Relaxed structures: amorphous Si72H23N5 at 2.150 g/cm³

A learned potential made each cell by melting and quenching, and DFT then relaxed it at 0 K.

A cell of the glass, at a fixed density (H28N6Si87), relaxed in r2SCAN+rVV10:
121
Lattice="12.5441 0 0 0 12.5441 0 0 0 12.5441" pbc="T T T"
H 2.701 9.307 0.056
Si 0.711 11.723 0.253
H 6.037 6.895 0.398
H 8.501 3.857 0.823
H 8.56 8.262 0.923
H 2.705 6.227 0.965
Si 7.826 0.66 1.058
Si 8.508 9.762 1.062
Si 6.156 9.878 1.139
Si 12.236 2.568 1.182
Si 2.033 3.086 1.193
Si 4.591 11.638 1.185
H 4.934 2.369 1.318
H 11.062 7.247 1.349
Si 11.663 8.6 1.6
Si 7.974 2.895 1.835
H 7.508 6.165 1.773
H 11.371 3.431 2.027
Si 2.703 5.179 2.023
H 1.358 8.11 2.049
Si 0.241 0.505 2.159
H 3.125 8.006 2.179
Si 5.756 2.9 2.452
N 0.567 8.557 2.507
Si 10.186 10.012 2.642
Si 6.579 6.406 2.909
Si 2.187 1.576 2.998
Si 4.787 4.908 3.11
Si 5.879 8.647 3.056
H 12.314 5.127 3.163
Si 3.947 0.064 3.336
Si 7.581 12.183 3.278
Si 3.617 8.467 3.507
Si 11.238 11.925 3.463
Si 1.139 5.269 3.746
H 10.35 3.787 3.817
Si 9.141 2.926 3.888
Si 5.904 1.124 3.988
Si 0.906 9.028 4.135
N 2.525 9.737 4.074
Si 9.443 0.616 4.296
Si 7.196 9.966 4.421
Si 9.321 9.033 4.51
Si 1.675 3.177 4.726
Si 7.832 5.73 4.782
H 11.291 2.006 4.936
Si 3.066 11.128 4.967
Si 12.185 10.666 5.211
Si 9.763 6.897 5.254
Si 1.102 7 5.331
Si 4.542 5.206 5.425
Si 3.441 7.226 5.438
Si 12.304 2.612 5.844
Si 7.991 3.578 5.917
Si 6.583 1.727 6.143
N 4.222 10.639 6.169
Si 10.225 10.146 6.319
Si 1.284 11.739 6.425
Si 9.327 12.264 6.43
Si 3.184 3.644 6.497
Si 11.716 6.456 6.619
Si 4.611 8.939 6.555
Si 6.448 5.289 6.74
Si 7.854 7.317 6.713
Si 6.889 9.437 6.722
Si 11.466 4.208 7.316
Si 0.291 1.076 7.414
Si 4.764 2.223 7.396
Si 4.916 11.648 7.424
Si 7.2 12.253 7.357
N 4.128 0.623 7.784
Si 9.203 4.162 7.856
H 2.379 6.154 8.037
H 1.031 7.517 8.071
Si 10.662 0.495 8.182
Si 2.407 4.726 8.424
Si 1.305 10.647 8.516
Si 8.826 6.382 8.592
Si 10.905 7.437 8.603
Si 10.249 9.643 8.603
Si 4.088 8.348 8.726
H 4.779 7.042 8.936
Si 1.763 8.449 8.97
Si 0.377 3.857 9.09
N 7.478 12.436 9.099
Si 11.738 11.273 9.314
Si 3.417 0.812 9.386
Si 5.843 3.176 9.362
Si 4.864 10.397 9.402
Si 1.278 1.723 9.505
Si 8.155 3.056 9.604
Si 8.832 0.855 9.717
Si 8.473 9.632 10.13
H 12.113 6.093 10.246
Si 2.893 11.283 10.17
N 11.721 7.051 10.274
Si 6.794 11.308 10.289
H 12.504 4.52 10.376
Si 8.048 7.362 10.583
Si 3.042 4.584 10.686
H 10.687 2.893 10.848
H 8.456 3.839 10.841
Si 0.046 0.318 10.869
Si 4.832 1.739 10.939
Si 0.528 8.186 10.933
Si 5.3 4.785 10.966
H 10.951 6.997 10.956
H 4.916 7.935 11.122
H 2.182 5.648 11.281
Si 5.942 6.927 11.46
Si 2.668 2.459 11.597
H 9.024 6.864 11.617
Si 11.157 1.849 11.807
Si 9.776 10.522 11.821
Si 9.443 0.294 11.956
H 1.138 7.305 11.97
Si 6.014 0.157 12.179
H 5.772 4.116 12.226
Si 11.966 9.827 12.211
H 5.788 9.276 12.368
Si 2.792 10.798 12.455

A cell of the glass, at a fixed density (H28N6Si87), relaxed in r2SCAN+rVV10:
121
Lattice="12.5441 0 0 0 12.5441 0 0 0 12.5441" pbc="T T T"
H 0.717 8.407 0.235
Si 11.863 8.885 0.379
Si 5.093 11.335 0.472
Si 1.356 11.254 0.688
H 11.529 4.977 0.807
H 0.869 6.484 0.895
Si 7.353 10.775 0.926
H 9.081 7.12 1.008
H 5.289 6.657 1.149
H 7.989 2.538 1.187
Si 2.354 0.703 1.274
Si 4.785 8.295 1.283
Si 6.858 1.658 1.609
H 8.574 4.7 1.634
Si 12.538 5.599 1.705
Si 3.607 4.146 1.796
Si 11.125 1.784 1.974
Si 8.917 7.916 2.269
Si 6.884 8.939 2.286
N 3.593 7.637 2.432
Si 3.9 11.837 2.409
Si 4.466 6.153 2.494
Si 11.01 8.968 2.524
Si 0.822 1.885 2.552
Si 1.465 4.088 2.7
Si 7.734 12.242 2.665
Si 5.224 2.757 2.836
Si 2.022 10.498 2.785
Si 9.987 0.07 3.114
Si 8.699 4.479 3.102
Si 11.672 6.933 3.428
Si 2.761 8.486 3.692
Si 10.438 3.147 3.796
Si 4.495 0.85 3.957
Si 9.399 6.476 4.003
Si 11.186 10.767 3.99
Si 6.738 3.909 4.199
N 7.097 11.628 4.199
H 6.802 7.133 4.273
Si 5.799 6.028 4.38
Si 6.693 9.936 4.413
Si 0.865 11.421 4.535
Si 0.915 1.176 4.742
Si 1.067 7.121 4.704
Si 1.387 4.833 4.871
Si 9.367 1.419 4.953
Si 4.294 9.598 5.134
Si 6.247 0.168 5.295
Si 11.719 4.115 5.538
Si 3.029 1.058 5.692
Si 7.185 2.219 5.793
Si 10.34 10.518 6.149
Si 2.919 11.242 6.128
Si 8.757 6.983 6.204
Si 8.209 9.321 6.236
Si 3.207 4.436 6.265
Si 4.734 6.229 6.408
Si 12.129 1.987 6.46
Si 4.621 2.612 6.486
Si 10.479 0.311 6.703
Si 0.123 7.281 6.809
Si 10.772 5.879 6.905
Si 4.527 8.415 7.109
Si 5.201 11.756 7.21
Si 6.87 5.953 7.285
Si 12.014 9.434 7.415
H 9.402 3.536 7.47
H 7.271 4.537 7.492
Si 8.262 2.637 7.823
Si 6.537 9.785 7.871
Si 1.526 10.522 7.876
Si 0.841 2.245 8.386
Si 2.348 4.147 8.391
Si 9.243 0.702 8.587
Si 1.435 6.51 8.619
Si 2.744 8.539 8.636
Si 4.396 2.95 8.786
Si 1.163 0.002 9.134
Si 4.766 0.618 9.059
N 6.842 6.507 9.08
Si 10.617 5.249 9.166
Si 7.879 11.451 9.159
H 7.785 6.238 9.41
H 11.036 11.234 9.372
H 12.403 2.591 9.456
H 10.766 3.803 9.459
N 5.68 3.822 9.626
H 4.338 6.061 9.589
Si 11.384 8.908 9.615
H 9.261 5.601 9.692
Si 6.721 8.316 9.651
Si 7.179 2.919 9.83
Si 5.62 5.486 10.029
Si 12.158 6.705 10.071
Si 6.694 0.651 10.341
H 12.509 9.576 10.348
Si 9.269 9.842 10.345
Si 11.778 12.102 10.36
Si 3.044 12.487 10.411
N 8.159 8.502 10.57
N 5.383 8.349 10.718
Si 3.65 8.582 10.784
Si 9.913 0.853 10.888
H 7.951 3.671 10.865
H 3.683 4.836 11.204
H 8.435 7.793 11.248
H 6.04 5.692 11.431
H 12.513 6.424 11.48
H 3.015 7.454 11.534
H 5.746 8.427 11.673
H 11.955 3.05 11.764
Si 3.186 10.633 11.801
Si 3.424 1.64 11.968
H 1.522 4.207 11.992
Si 2.976 3.9 12.102
Si 9.341 11.387 12.144
Si 5.62 0.934 12.348
Si 10.66 2.56 12.319
H 10.929 7.923 12.272
H 9.729 3.718 12.378
Si 11.691 11.088 12.446

A cell of the glass, at a fixed density (H28N6Si88), relaxed in r2SCAN+rVV10:
122
Lattice="12.5898 0 0 0 12.5898 0 0 0 12.5898" pbc="T T T"
Si 11.396 2.908 0.052
Si 2.633 5.717 0.079
Si 4.54 11.224 0.154
Si 6.397 7.966 0.315
Si 4.279 8.944 0.357
H 9.293 0.692 0.509
Si 7.476 11.484 0.487
Si 4.8 2.561 0.59
H 7.739 2.149 0.885
Si 2.626 1.844 1.063
Si 2.666 12.116 1.12
H 7.214 8.817 1.224
H 7.554 5.163 1.302
N 5.931 11.487 1.263
Si 6.262 5.913 1.359
Si 9.768 9.813 1.557
Si 0.484 11.634 1.612
N 8.75 11.295 1.702
Si 12.039 5.825 1.763
Si 12.194 9.519 1.769
Si 10.99 3.747 2.151
Si 1.796 5.526 2.243
H 9.537 3.834 2.465
Si 4.061 8.651 2.647
H 9.003 6.816 2.689
H 9.123 1.098 2.843
Si 5.406 2.429 2.842
Si 1.816 3.225 2.8
H 6.26 1.209 3.004
Si 5.653 11.04 2.955
Si 11.712 7.674 3.119
Si 9.344 8.204 3.159
N 5.639 9.275 3.153
Si 3.374 11.304 3.171
Si 8.973 12.247 3.203
Si 12.302 2.447 3.55
Si 5.821 6.162 3.64
N 2.965 9.652 3.589
Si 0.097 0.092 3.673
H 8.016 3.927 3.793
Si 3.498 6.651 3.787
Si 6.815 8.322 3.97
Si 3.438 2.239 4.067
Si 6.569 4.007 4.125
Si 2.378 0.207 4.488
Si 10.788 11.534 4.57
Si 7.112 11.873 4.621
H 8.577 6.245 4.747
Si 3.195 8.807 5.142
Si 12.441 7.171 5.241
Si 9.888 9.379 5.194
Si 7.633 9.817 5.599
Si 12.004 3.311 5.689
Si 3.082 5.317 5.71
Si 0.797 5.148 5.849
H 8.835 3.048 5.862
Si 3.726 3.155 6.146
Si 6.039 3.028 6.161
Si 8.922 6.152 6.194
Si 5.985 0.677 6.255
H 9.695 1.311 6.296
Si 1.266 8.6 6.335
Si 3.82 12.314 6.277
Si 9.821 3.975 6.473
Si 10.645 7.646 6.544
Si 10.631 0.179 6.574
H 0.703 11.719 6.682
H 3.567 6.21 6.817
Si 4.308 10.042 6.939
Si 0.055 1.548 7.106
Si 2.533 1.421 7.286
H 6.769 3.63 7.31
H 6.058 6.08 7.619
Si 6.575 9.314 7.578
Si 0.815 10.532 7.573
Si 7.282 6.93 7.705
H 9.86 3.679 7.934
Si 1.345 5.095 8.135
Si 1.297 7.402 8.333
Si 9.746 11.682 8.504
Si 5.973 1.111 8.664
Si 11.581 7.843 8.666
Si 2.838 10.544 8.763
H 7.011 2.152 8.867
Si 11.509 10.167 8.924
Si 3.76 1.814 9.218
H 4.204 7.856 9.238
Si 7.683 10.597 9.224
Si 12.127 1.956 9.323
H 8.946 2.009 9.384
Si 3.122 4.097 9.453
Si 12.331 4.357 9.642
Si 8.476 6.15 9.629
H 6.167 4.113 9.677
Si 2.88 8.388 9.68
Si 10.008 1.055 9.812
H 8.025 4.755 9.88
H 5.448 6.408 9.943
Si 10.82 6.14 10.076
H 8.339 9.564 10.088
Si 5.122 4.992 10.236
Si 3.244 12.371 10.243
Si 6.328 12.166 10.439
Si 0.949 0.561 10.715
Si 1.547 4.364 11.139
N 4.726 11.832 11.119
H 7.243 2.7 11.189
Si 11.637 10.064 11.187
Si 8.141 7.368 11.532
H 10.947 3.965 11.681
N 7.233 0.152 11.848
Si 2.557 7.914 11.905
Si 10.312 0.971 12.093
Si 1.042 2.38 12.123
Si 9.928 8.713 12.132
H 7.688 10.322 12.189
Si 12.054 12.092 12.17
Si 6.876 1.801 12.312
Si 11.424 6.865 12.286
Si 0.387 8.578 12.327
H 8.636 6.274 12.441
Si 4.772 4.796 12.545

A cell of the glass, at a fixed density (H28N6Si87), relaxed in r2SCAN+rVV10:
121
Lattice="12.5441 0 0 0 12.5441 0 0 0 12.5441" pbc="T T T"
Si 7.892 8.824 0.012
Si 10.591 1.214 0.058
N 9.538 9.331 0.229
H 6.967 9.866 0.501
Si 10.725 8.103 0.635
N 9.904 12.237 0.643
H 7.646 7.559 0.729
Si 8.912 4.721 0.897
Si 0.05 9.383 0.93
Si 6.364 12.313 0.89
H 2.496 5.096 0.987
H 2.874 7.527 1.156
Si 3.214 10.635 1.307
Si 2.09 0.172 1.44
Si 5.643 1.927 1.439
H 0.767 2.406 1.43
Si 11.145 4.518 1.431
Si 11.852 2.337 1.676
Si 2.089 8.654 1.736
H 10.193 7.316 1.773
Si 8.574 12.239 1.782
H 2.809 3.18 1.95
Si 3.473 1.874 2.216
H 11.723 5.549 2.343
H 8.593 10.93 2.472
Si 5.185 11.018 2.46
H 6.514 5.985 2.611
H 5.81 9.692 2.731
Si 7.632 5.012 2.801
H 0.738 3.867 2.934
Si 12.13 10.275 3.074
Si 6.923 2.837 3.215
Si 8.808 1.495 3.306
Si 0.765 12.248 3.353
Si 10.971 2.253 3.777
H 9.146 9.731 3.817
Si 1.343 8.926 3.886
H 1.409 5.72 4.128
H 9.481 7.206 4.114
H 7.431 9.488 4.141
Si 0.751 4.402 4.322
Si 3.674 1.593 4.481
Si 9.027 5.839 4.51
H 4.558 5.855 4.466
Si 4.357 11.846 4.528
Si 10.352 10.09 4.58
Si 2.258 10.93 4.6
H 1.048 7.816 4.83
Si 10.927 4.317 4.928
Si 12.54 1.024 5.093
Si 5.522 2.793 5.137
H 5.95 8.086 5.306
Si 1.746 2.557 5.432
H 3.831 8.247 5.496
Si 6.884 9.231 5.487
Si 8.916 1.184 5.585
Si 5.147 5.02 5.554
H 1.223 5.932 6.1
Si 7.282 5.797 6.201
H 11.269 7.375 6.222
Si 5.745 11.116 6.236
Si 10.187 11.882 6.15
Si 10.712 8.751 6.439
Si 7.153 0.29 6.741
Si 10.052 3.008 6.712
Si 3.112 8.44 6.79
Si 1.904 10.437 6.808
Si 12.074 0.129 7.238
Si 2.074 6.449 7.199
Si 8.389 8.753 7.248
Si 5.731 1.932 7.355
Si 3.8 4.921 7.462
Si 12.245 10.292 7.454
Si 2.438 3.002 7.607
Si 8.5 4.452 7.616
Si 8.688 11.629 7.914
Si 6.6 7.126 8.086
N 8.245 10.011 8.437
Si 3.728 1.311 8.47
Si 4.693 8.446 8.476
Si 5.066 10.708 8.523
Si 2.881 11.679 8.518
Si 11.256 2.602 8.756
Si 6.866 3.36 8.795
Si 0.772 3.657 9.033
Si 0.77 6.021 9.014
Si 5.389 5.142 9.189
Si 11.358 7.231 9.179
Si 9.466 5.869 9.26
Si 12.427 9.232 9.487
H 11.796 12.252 9.83
N 6.173 11.09 9.88
Si 8.845 0.148 9.994
Si 7.646 10.161 10.03
Si 7.678 7.06 10.136
Si 11.034 0.897 10.302
Si 10.303 4.04 10.426
Si 7.444 2.017 10.605
Si 1.641 11.545 10.589
Si 3.778 8.272 10.664
Si 4.084 1.254 10.822
N 7.613 8.641 10.847
Si 1.943 6.799 10.877
N 8.692 11.201 10.937
H 7.125 6.158 11.162
Si 1.32 3.234 11.257
Si 5.306 11.808 11.255
Si 11.637 6.768 11.437
Si 12.204 10.473 11.401
Si 4.943 4.889 11.507
H 4.836 7.686 11.543
Si 3.447 10.414 11.577
H 0.798 7.461 11.732
Si 1.92 0.997 11.75
Si 5.568 2.688 11.811
Si 12.035 4.568 11.874
Si 9.023 2.9 12.007
Si 2.694 4.925 12.063
Si 9.961 10.889 12.075
H 5.651 5.796 12.452
H 8.837 5.902 12.536

A cell of the glass, at a fixed density (H28N6Si88), relaxed in r2SCAN+rVV10:
122
Lattice="12.5898 0 0 0 12.5898 0 0 0 12.5898" pbc="T T T"
H 4.03 0.619 0.003
Si 5.48 0.324 0.073
Si 6.479 3.936 0.332
H 11.655 6.481 0.348
Si 3.018 3.221 0.435
H 6.8 6.825 0.681
H 1.436 8.169 0.69
H 6.859 10.188 0.732
H 10.184 10.191 1.041
Si 8.244 6.749 1.052
H 8.732 8.156 1.127
Si 9.805 1.596 1.154
H 0.959 5.807 1.183
H 3.523 11.1 1.29
H 12.077 11.859 1.279
H 10.915 4.817 1.428
H 12.561 9.94 1.376
Si 2.116 4.985 1.635
Si 1.086 9.069 1.82
Si 0.376 2.215 1.938
Si 11.024 3.428 1.923
Si 4.621 8.31 1.926
Si 7.185 10.607 2.128
Si 11.58 0.35 2.167
Si 6.326 0.202 2.289
Si 3.141 10.1 2.335
Si 9.464 10.31 2.333
Si 3.929 6.156 2.545
Si 3.853 2.619 2.599
Si 5.549 4.273 2.578
Si 8.139 1.56 2.821
Si 8.7 5.816 3.157
Si 1.826 3.449 3.346
H 0.836 11.97 3.332
Si 6.189 9.02 3.5
Si 0.495 7.766 3.656
Si 4.612 0.758 3.803
Si 7.569 3.764 3.769
Si 10.885 6.787 3.784
Si 10.133 12.032 3.752
Si 9.685 8.726 4.03
N 8.937 0.672 4.15
Si 11.086 3.274 4.261
Si 3.507 11.32 4.325
Si 2.533 6.767 4.397
Si 7.731 7.56 4.453
H 12.417 2.646 4.583
Si 1.226 11.491 4.701
Si 0.094 9.521 5.223
Si 9.621 1.809 5.289
Si 2.058 4.651 5.345
Si 5.105 9.949 5.379
Si 10.489 10.372 5.388
Si 11.049 5.253 5.491
Si 4.704 1.91 5.941
Si 4.254 4.194 5.891
Si 3.832 7.999 5.941
Si 8.038 3.288 6.097
Si 0.671 0.346 6.403
Si 5.236 6.181 6.471
Si 7.317 7.136 6.732
Si 0.241 4.625 6.802
Si 11.064 1.014 6.898
Si 2.723 1.269 6.988
Si 6.616 10.529 7.238
Si 6.619 1.89 7.319
Si 9.694 4.567 7.259
Si 9.159 10.307 7.285
Si 0.574 9.33 7.471
Si 11.482 3.055 7.936
Si 2.601 8.332 7.856
Si 3.746 4.883 8.131
N 0.394 5.735 8.135
Si 1.216 11.461 8.15
Si 8.754 6.417 8.359
Si 6.27 8.515 8.435
Si 3.481 12.037 8.359
Si 10.336 12.057 8.477
Si 6.808 12.503 8.554
Si 1.971 6.264 8.681
H 3.453 9.136 8.773
Si 9.572 8.697 8.931
Si 11.83 6.507 9.138
Si 5.175 6.548 9.175
Si 2.664 1.498 9.309
Si 11.872 8.74 9.292
H 5.619 0.204 9.413
Si 6.393 2.988 9.385
N 11.91 2.931 9.646
Si 7.132 5.265 9.619
Si 4.147 3.262 9.709
Si 12.293 12.048 9.783
Si 8.711 12.463 10.012
Si 0.46 1.684 10.202
H 5.68 10.629 10.189
N 11.149 5.616 10.457
H 2.031 9.062 10.539
Si 6.434 9.418 10.643
H 3.438 11.041 10.594
Si 8.656 10.117 10.688
Si 11.088 3.894 10.807
Si 1.853 6.234 10.98
N 9.422 3.439 11.073
H 12.223 11.292 11.069
H 1.438 4.85 11.345
Si 4.097 6.582 11.283
Si 2.898 9.909 11.398
H 10.579 8.02 11.459
Si 8.969 1.761 11.551
Si 6.688 2.001 11.619
Si 8.268 4.709 11.585
H 0.918 7.199 11.59
Si 4.55 4.37 11.734
Si 10.662 6.601 11.84
H 9.399 9.9 11.951
H 5.683 11.581 12.038
H 11.84 3.726 12.071
Si 4.767 8.617 12.176
N 9.128 6.009 12.34
Si 1.311 1.76 12.421
H 1.975 10.491 12.396
H 1.867 0.37 12.476

A cell of the glass, at a fixed density (H28N6Si87), relaxed in r2SCAN+rVV10:
121
Lattice="12.5441 0 0 0 12.5441 0 0 0 12.5441" pbc="T T T"
Si 6.057 7.346 0.131
Si 6.272 1.475 0.178
Si 2.739 4.561 0.297
Si 5.811 3.761 0.354
Si 11.651 9.803 0.701
H 1.446 7.426 0.826
Si 8.38 10.309 0.823
Si 6.193 9.482 1.064
H 5.488 6.415 1.153
N 9.217 7.071 1.254
H 3.028 9.716 1.439
H 7.767 4.97 1.482
Si 1.043 2.286 1.655
Si 12.152 4.185 1.671
Si 9.831 8.656 1.658
H 12.134 7.282 1.88
Si 10.078 0.767 2.226
Si 4.144 4.253 2.156
Si 4.245 0.379 2.343
Si 6.559 0.811 2.397
Si 8.357 6.025 2.356
Si 0.242 10.929 2.434
Si 8.338 11.781 2.632
Si 0.308 6.231 2.657
H 1.783 6.353 2.662
Si 12.355 0.627 2.777
Si 2.348 9.951 2.757
Si 3.052 2.308 2.944
H 7.203 6.756 2.983
H 6.641 3.947 3.211
H 2.1 8.6 3.334
Si 5.845 9.648 3.422
Si 11.166 3.554 3.694
H 3.682 7.046 3.744
Si 7.057 2.625 3.753
Si 4.034 11.17 3.846
Si 9.319 2.173 3.94
H 5.364 8.324 3.9
Si 9.869 8.874 3.908
Si 9.538 5.113 4.079
Si 3.885 5.633 4.149
N 12.424 6.578 4.288
Si 11.795 10.032 4.338
Si 7.983 10.171 4.349
H 0.243 8.974 4.697
Si 10.771 6.941 4.774
Si 0.453 0.898 5.046
H 6.382 2.514 5.086
Si 2.544 2.007 5.248
N 2.47 5.233 5.208
H 1.05 12.053 5.2
Si 5.909 5.743 5.552
Si 0.95 6.1 5.557
Si 3.703 0.011 5.79
H 5.919 7.207 5.849
Si 8.229 5.083 6.004
Si 9.202 1.375 6.176
H 11.697 3.496 6.227
H 3.062 8.235 6.336
Si 11.335 10.843 6.438
Si 2.739 4.047 6.543
Si 11.34 0.628 6.712
Si 7.798 10.252 6.678
Si 1.669 7.939 6.795
Si 12.008 4.783 6.93
Si 10.131 6.258 6.889
H 6.598 9.448 7.042
Si 5.453 0.698 7.21
Si 7.63 12.491 7.229
Si 8.403 3.225 7.447
Si 4.867 4.667 7.351
Si 2.41 11.475 7.399
Si 0.665 9.963 7.478
H 4.797 7.694 7.781
Si 9.791 9.778 7.795
H 4.866 9.53 7.888
Si 6.072 2.81 7.993
H 6.959 6.723 8.258
Si 1.168 4.444 8.467
Si 5.491 6.619 8.511
Si 3.909 10.336 8.672
Si 1.519 6.768 8.807
Si 10.148 7.57 8.788
Si 11.817 0.437 8.983
Si 1.605 0.238 9.14
N 0.378 9.72 9.224
Si 4.947 12.31 9.278
H 8.799 7.742 9.416
H 6.732 9.614 9.537
Si 8.209 12.428 9.542
Si 9.527 3.43 9.559
Si 12.294 8.133 9.609
Si 10.242 11.282 9.585
Si 4.506 2.887 9.693
H 6.661 4.95 10.116
Si 6.571 10.938 10.238
Si 1.193 10.833 10.335
Si 11.197 2.057 10.471
Si 10.165 5.535 10.486
Si 3.268 1.08 10.627
Si 0.429 3.537 10.561
Si 2.746 7.462 10.639
N 8.253 3.083 10.723
Si 4.911 6.732 10.734
Si 3.176 9.719 10.792
H 12.116 8.057 11.073
Si 4.368 4.564 11.228
Si 8.082 1.456 11.272
Si 7.46 4.48 11.287
N 8.698 5.68 11.427
H 8.809 8.29 11.546
H 0.35 11.206 11.508
Si 12.06 5.211 11.891
Si 10.156 11.114 11.942
Si 1.885 2.53 12.035
Si 5.034 10.606 11.988
Si 10.101 0.91 12.349
Si 1.484 6.433 12.273
Si 8.344 7.092 12.304
Si 4.34 0.17 12.543
H 0.189 9.082 12.535
